Relaxed structures: Fm-3m KCl(110) on P42/mnm TiO2(110)

2 cells of KCl(110) on 3 of TiO2(110), with [001] along [1-10]; the film is strained by +4.0% and +0.5% in the plane and −0.8% along its normal. The learned potential PET-MAD placed the film on the substrate, for up to three pairs of terminations. DFT then relaxed up to 6 Å on each side of the interface, with the rest of the substrate held and the rest of the film rigid, and the same atoms of each slab alone.

The interface (18 Cl, 18 K, 72 O and 36 Ti atoms), relaxed in r2SCAN+rVV10:
144
Lattice="0 6.4877 0 -8.8722 0 0 0 0 51.2" pbc="T T F"
O -8.862 6.484 6.5
O -5.905 6.484 6.5
O -2.947 6.484 6.5
Ti -7.375 0.003 7.562
Ti -4.418 0.003 7.562
Ti -1.461 0.003 7.562
O -7.389 2.026 7.628
O -4.431 2.026 7.628
O -1.474 2.026 7.628
O -7.388 4.46 7.634
O -4.43 4.46 7.634
O -1.473 4.46 7.634
Ti -8.869 3.245 7.956
Ti -5.911 3.245 7.956
Ti -2.954 3.245 7.956
O -5.915 0.003 9.039
O -2.957 0.003 9.039
O 0 0.003 9.039
O -5.915 3.242 9.753
O -2.957 3.242 9.753
O 0 3.242 9.753
Ti -8.861 6.487 10.891
Ti -5.903 6.487 10.891
Ti -2.946 6.487 10.891
O -7.394 1.298 11
O -4.436 1.298 11
O -1.479 1.298 11
O -7.394 5.187 10.999
O -4.437 5.187 10.999
O -1.48 5.187 10.999
Ti -7.394 3.243 11.111
Ti -4.437 3.243 11.111
Ti -1.479 3.243 11.111
O -5.915 3.244 12.287
O -2.957 3.244 12.287
O 0 3.244 12.287
O -5.915 0 12.991
O -2.957 0 12.991
O 0 0 12.991
Ti -7.394 0 14.261
Ti -4.436 0 14.261
Ti -1.479 0 14.261
O -7.394 1.974 14.261
O -4.436 1.974 14.261
O -1.479 1.974 14.261
Ti -5.915 3.244 14.261
Ti -2.957 3.244 14.261
Ti 0 3.244 14.261
O -7.394 4.514 14.261
O -4.436 4.514 14.261
O -1.479 4.514 14.261
O -5.915 0 15.531
O -2.957 0 15.531
O 0 0 15.531
O -5.915 3.244 16.235
O -2.957 3.244 16.235
O 0 3.244 16.235
Ti -5.915 0 17.505
Ti -2.957 0 17.505
Ti 0 0 17.505
O -7.394 1.27 17.505
O -4.436 1.27 17.505
O -1.479 1.27 17.505
Ti -7.394 3.244 17.505
Ti -4.436 3.244 17.505
Ti -1.479 3.244 17.505
O -7.394 5.218 17.505
O -4.436 5.218 17.505
O -1.479 5.218 17.505
O -5.915 3.244 18.774
O -2.957 3.244 18.774
O 0 3.244 18.774
O -5.915 0 19.479
O -2.957 0 19.479
O 0 0 19.479
Ti -7.394 0.03 20.626
Ti -4.408 0.039 20.724
Ti -1.51 0.035 20.723
O -7.393 1.955 20.738
O -4.439 1.952 20.74
O -1.475 1.952 20.74
O -7.394 4.535 20.741
O -4.44 4.537 20.743
O -1.475 4.537 20.743
Ti -5.915 3.271 20.806
Ti -2.957 3.279 20.827
Ti 0.001 3.266 20.805
O -8.87 0.002 22.016
O -5.916 0.002 22.018
O -2.957 0.005 22.068
O -5.913 3.242 22.689
O -2.957 3.241 22.683
O -0.001 3.242 22.689
Ti -8.864 6.485 23.819
Ti -5.923 6.486 23.822
Ti -2.957 0 24.023
O -7.394 1.231 24.072
O -4.455 1.23 24.106
O -1.458 1.23 24.103
Ti -7.394 3.241 24.085
Ti -4.455 3.243 24.104
Ti -1.459 3.242 24.104
O -7.394 5.252 24.07
O -4.455 5.254 24.102
O -1.459 5.254 24.1
O -8.861 3.242 25.225
O -5.925 3.243 25.222
O -2.957 3.243 25.173
Cl -2.944 6.481 26.687
Cl -7.366 6.482 27.186
K -7.372 3.238 27.436
K -2.919 3.225 27.597
K -5.165 6.478 29.263
K -0.689 6.478 29.27
Cl -5.155 3.235 29.56
Cl -0.698 3.235 29.57
Cl -2.927 6.479 31.513
Cl -7.362 6.478 31.572
K -7.36 3.235 31.67
K -2.928 3.236 31.68
Cl -5.144 3.235 33.796
Cl -0.708 3.235 33.796
K -5.144 6.479 33.796
K -0.708 6.479 33.796
K -7.362 3.235 35.984
K -2.926 3.235 35.984
Cl -7.362 6.479 35.984
Cl -2.926 6.479 35.984
Cl -5.144 3.235 38.173
Cl -0.708 3.235 38.173
K -5.144 6.479 38.173
K -0.708 6.479 38.173
K -7.362 3.235 40.361
K -2.926 3.235 40.361
Cl -7.362 6.479 40.361
Cl -2.926 6.479 40.361
Cl -5.145 3.235 42.582
Cl -0.709 3.235 42.582
K -5.14 6.482 42.593
K -0.704 6.482 42.593
K -7.366 3.233 44.631
K -2.93 3.233 44.631
Cl -7.355 6.474 44.686
Cl -2.919 6.474 44.686

The strained slab of Fm-3m KCl(110) alone (18 Cl and 18 K atoms), relaxed in r2SCAN+rVV10:
36
Lattice="0 6.4877 0 -8.8722 0 0 0 0 30.72" pbc="T T F"
K -7.36 3.235 6.727
K -2.92 3.229 6.738
Cl -7.358 6.477 6.655
Cl -2.921 6.471 6.661
K -5.142 6.475 8.748
Cl -5.144 3.234 8.785
Cl -0.703 3.234 8.788
K -0.703 6.477 8.75
K -7.359 3.234 11.009
K -2.924 3.233 11.008
Cl -7.359 6.479 10.988
Cl -2.924 6.479 10.99
Cl -5.142 3.236 13.174
Cl -0.706 3.236 13.174
K -5.142 6.48 13.174
K -0.706 6.48 13.174
K -7.36 3.236 15.363
K -2.924 3.236 15.363
Cl -7.36 6.48 15.363
Cl -2.924 6.48 15.363
Cl -5.142 3.236 17.551
Cl -0.706 3.236 17.551
K -5.142 6.48 17.551
K -0.706 6.48 17.551
K -7.36 3.236 19.74
K -2.924 3.236 19.74
Cl -7.36 6.48 19.74
Cl -2.924 6.48 19.74
Cl -5.143 3.235 21.961
Cl -0.707 3.235 21.961
K -5.138 6.482 21.971
K -0.701 6.482 21.971
K -7.364 3.234 24.01
K -2.927 3.234 24.01
Cl -7.353 6.474 24.065
Cl -2.917 6.474 24.065
